Relaxed structures: ZnWN2

Hydrostatic pressure was applied to ZnWN2. The atoms and the lattice relaxed at each pressure.

ZnWN2 (P63mc), relaxed in PBEsol (VASP):
{"group": "P6_3mc", "cell": {"a": 2.909, "c": 11.466}, "sites": [["N", "2b", "1/3", "2/3", 0.6143], ["N", "2b", "1/3", "2/3", 0.8364], ["W", "2b", "1/3", "2/3", 0.2303], ["Zn", "2b", "1/3", "2/3", 0.0001]]}

ZnWN2 (P63mc), relaxed in mBEEF (VASP):
{"group": "P6_3mc", "cell": {"a": 2.91, "c": 11.444}, "sites": [["N", "2b", "1/3", "2/3", 0.6145], ["N", "2b", "1/3", "2/3", 0.8362], ["W", "2b", "1/3", "2/3", 0.2303], ["Zn", "2b", "1/3", "2/3", 0]]}

ZnWN2 (P63mc), at 5 GPa, relaxed in r2SCAN (VASP):
{"group": "P6_3mc", "cell": {"a": 2.904, "c": 11.43}, "sites": [["N", "2b", "1/3", "2/3", 0.613], ["N", "2b", "1/3", "2/3", 0.837], ["W", "2b", "1/3", "2/3", 0.2305], ["Zn", "2b", "1/3", "2/3", 0.0005]]}

ZnWN2 (P63mc), at 5 GPa, relaxed in PBEsol (VASP):
{"group": "P6_3mc", "cell": {"a": 2.889, "c": 11.41}, "sites": [["N", "2b", "1/3", "2/3", 0.6137], ["N", "2b", "1/3", "2/3", 0.8369], ["W", "2b", "1/3", "2/3", 0.2303], ["Zn", "2b", "1/3", "2/3", 0.0002]]}

ZnWN2 (P63mc), at 5 GPa, relaxed in mBEEF (VASP):
{"group": "P6_3mc", "cell": {"a": 2.893, "c": 11.386}, "sites": [["N", "2b", "1/3", "2/3", 0.6139], ["N", "2b", "1/3", "2/3", 0.8366], ["W", "2b", "1/3", "2/3", 0.2303], ["Zn", "2b", "1/3", "2/3", 0.0001]]}

ZnWN2 (P63mc), at 10 GPa, relaxed in r2SCAN (VASP):
{"group": "P6_3mc", "cell": {"a": 2.886, "c": 11.38}, "sites": [["N", "2b", "1/3", "2/3", 0.6125], ["N", "2b", "1/3", "2/3", 0.8374], ["W", "2b", "1/3", "2/3", 0.2305], ["Zn", "2b", "1/3", "2/3", 0.0006]]}

ZnWN2 (P63mc), at 10 GPa, relaxed in PBEsol (VASP):
{"group": "P6_3mc", "cell": {"a": 2.871, "c": 11.36}, "sites": [["N", "2b", "1/3", "2/3", 0.6132], ["N", "2b", "1/3", "2/3", 0.8373], ["W", "2b", "1/3", "2/3", 0.2303], ["Zn", "2b", "1/3", "2/3", 0.0002]]}

ZnWN2 (P63mc), at 10 GPa, relaxed in mBEEF (VASP):
{"group": "P6_3mc", "cell": {"a": 2.878, "c": 11.343}, "sites": [["N", "2b", "1/3", "2/3", 0.6134], ["N", "2b", "1/3", "2/3", 0.837], ["W", "2b", "1/3", "2/3", 0.2302], ["Zn", "2b", "1/3", "2/3", 0.0004]]}

ZnWN2 (P63mc), at 20 GPa, relaxed in r2SCAN (VASP):
{"group": "P6_3mc", "cell": {"a": 2.854, "c": 11.293}, "sites": [["N", "2b", "1/3", "2/3", 0.6118], ["N", "2b", "1/3", "2/3", 0.8381], ["W", "2b", "1/3", "2/3", 0.2304], ["Zn", "2b", "1/3", "2/3", 0.0006]]}

ZnWN2 (P63mc), at 20 GPa, relaxed in PBEsol (VASP):
{"group": "P6_3mc", "cell": {"a": 2.84, "c": 11.271}, "sites": [["N", "2b", "1/3", "2/3", 0.6123], ["N", "2b", "1/3", "2/3", 0.8381], ["W", "2b", "1/3", "2/3", 0.2303], ["Zn", "2b", "1/3", "2/3", 0.0003]]}

ZnWN2 (P63mc), at 20 GPa, relaxed in mBEEF (VASP):
{"group": "P6_3mc", "cell": {"a": 2.845, "c": 11.246}, "sites": [["N", "2b", "1/3", "2/3", 0.6123], ["N", "2b", "1/3", "2/3", 0.8377], ["W", "2b", "1/3", "2/3", 0.2302], ["Zn", "2b", "1/3", "2/3", 0.0008]]}
